Relaxed point defects in MgHg3Se4 (P-43m)

Each is one defect in a periodic cell, named by the atoms that it adds and removes. Nearby atoms may have rearranged, and its site needn't be the most stable one. Unless it was free, the lattice is the bulk crystal's, which may come from another functional.

One interstitial H atom (HHg18Mg6Se24, charge +1), loosely relaxed in HSE06:
49
Lattice="-6.0885 -6.0885 6.0885 -6.0885 6.0885 6.0885 -6.0885 0 -12.1769" pbc="T T T"
Se -7.616 1.467 -7.603
Hg -9.012 -2.962 -6.25
Mg -6.12 0.029 -6.073
Hg -9.181 2.985 -6.069
Se -10.489 -4.844 -4.847
Se -7.606 -1.469 -4.605
Se -10.75 1.48 -4.594
Se -4.679 1.477 -4.55
H -11.443 -4.002 -4.095
Hg -9.163 0.032 -3.078
Hg -12.212 3.07 -3.054
Hg -6.095 -2.976 -3.019
Hg -3.085 -0.024 -3.048
Hg -12.589 -2.531 -2.594
Se -13.665 1.428 -1.543
Se -7.616 1.493 -1.499
Se -4.621 -1.472 -1.447
Se -10.643 -1.417 -1.373
Se -10.752 4.584 -1.443
Mg -6.16 -0.009 -0.016
Hg -9.16 2.998 0.027
Hg -9.15 -3.168 0.087
Mg -12.191 0.054 0.063
Se -13.693 -1.501 1.461
Se -7.634 -1.484 1.476
Se -1.526 -1.495 1.469
Se -10.731 1.513 1.542
Se -4.696 1.479 1.477
Se -7.621 4.609 1.474
Hg -6.124 -2.979 3.047
Hg -9.179 -0.02 3.046
Hg -3.112 0.004 2.955
Hg -6.16 3.059 3.043
Hg -12.21 -2.987 3.091
Hg -15.152 -0.15 3.196
Se -7.59 -4.606 4.567
Se -10.71 -1.478 4.644
Se -4.618 -1.456 4.602
Se -13.677 1.5 4.596
Se -7.596 1.46 4.595
Se -4.609 4.558 4.575
Mg -6.177 5.992 5.98
Hg -9.199 -3.16 6.059
Mg -12.219 0.005 6.096
Mg -6.118 0.001 6.095
Hg -9.148 2.991 6.072
Se -7.656 -1.485 7.532
Se -10.764 1.521 7.568
Hg -9.252 0.023 9.078

One interstitial H atom (HHg18Mg6Se24, atomic moments summing to 0.6 μB), relaxed in HSE06:
49
Lattice="-6.0885 -6.0885 6.0885 -6.0885 6.0885 6.0885 -6.0885 0 -12.1769" pbc="T T T"
Se -7.641 1.432 -7.545
Hg -9.06 -2.952 -6.209
Hg -9.173 2.995 -6.103
Mg -6.165 -0.005 -6.05
Se -10.391 -4.981 -4.942
Se -7.644 -1.476 -4.555
Se -10.75 1.483 -4.602
Se -4.634 1.451 -4.596
H -11.257 -4.072 -4.033
Hg -12.204 3.088 -3.104
Hg -6.119 -2.999 -3.004
Hg -9.207 0.033 -3.018
Hg -3.085 -0.037 -3.028
Hg -12.279 -2.812 -2.877
Se -7.632 -4.573 -1.47
Se -13.661 1.493 -1.542
Se -7.592 1.51 -1.504
Se -4.642 -1.47 -1.44
Se -10.766 4.586 -1.446
Se -10.678 -1.326 -1.31
Hg -9.194 -3.041 0.042
Mg -6.16 0.008 0.001
Hg -9.17 2.989 -0.002
Mg -12.248 0.096 0.087
Se -13.683 -1.525 1.468
Se -7.619 -1.468 1.508
Se -1.571 -1.47 1.49
Se -4.646 1.469 1.455
Se -7.635 4.615 1.455
Se -10.734 1.53 1.553
Hg -12.167 -3.041 3.019
Hg -6.125 3.05 2.966
Hg -6.15 -3.04 3.05
Hg -9.174 -0.008 3.075
Hg -3.133 0.02 3.07
Hg -15.151 -0.156 3.186
Se -7.634 -4.602 4.6
Se -10.751 -1.473 4.611
Se -4.685 -1.481 4.626
Se -7.603 1.52 4.573
Se -4.644 4.549 4.565
Mg -6.201 5.98 5.987
Hg -9.17 -3.032 6.101
Mg -12.236 0.02 6.084
Mg -6.167 0.035 6.087
Hg -9.168 3.001 6.096
Se -7.69 -1.395 7.533
Se -10.771 1.507 7.576
Hg -9.222 0.027 9.143

One interstitial H atom (HHg18Mg6Se24, charge -1), loosely relaxed in HSE06:
49
Lattice="-6.0885 -6.0885 6.0885 -6.0885 6.0885 6.0885 -6.0885 0 -12.1769" pbc="T T T"
Se -7.611 -1.52 -10.625
Hg -9.009 0.048 -9.047
Se -10.675 -1.388 -7.561
Se -7.476 1.538 -7.515
Hg -9.265 -3.086 -6.072
Mg -6.03 0.04 -5.997
Hg -9.107 3.045 -6.04
Se -10.812 -4.736 -4.715
Se -7.63 -1.483 -4.653
Se -13.641 -1.406 -4.568
Se -10.671 1.488 -4.557
Se -4.43 1.29 -4.416
Hg -12.122 -3.069 -3.142
Hg -6.129 -3.023 -3.105
Hg -15.206 0.036 -2.978
Hg -9.098 -0.034 -2.984
Hg -12.168 3.053 -3.018
Hg -2.544 -0.361 -2.571
Se -7.629 -4.563 -1.525
Se -16.712 -1.526 -1.493
Se -10.7 -1.52 -1.475
Se -4.711 -1.507 -1.464
Se -7.567 1.537 -1.512
Se -10.707 4.65 -1.476
Se -13.657 1.519 -1.429
Mg -12.173 -0.008 0.005
Mg -6.098 0.067 -0.019
Hg -9.169 3.056 -0.019
Hg -9.261 -3.163 0.081
Se -7.638 -1.414 1.39
Se -7.51 4.573 1.378
Se -13.621 -1.487 1.52
Se -10.691 1.49 1.483
Se -4.515 1.464 1.466
Hg -12.058 -3.126 2.945
Hg -6.064 -2.837 2.94
Hg -15.253 0.027 2.995
Hg -6.008 3.042 2.965
Hg -9.078 0.032 3.084
Se -7.52 -4.253 4.618
Se -10.744 -1.408 4.566
Se -7.56 1.559 4.604
H -7.526 4.831 4.682
Mg -6.372 5.943 5.813
Mg -12.213 0.074 6.045
Hg -9.191 -2.881 6.109
Mg -6.1 0.07 6.094
Hg -9.208 3.055 6.125
Se -10.731 1.484 7.622
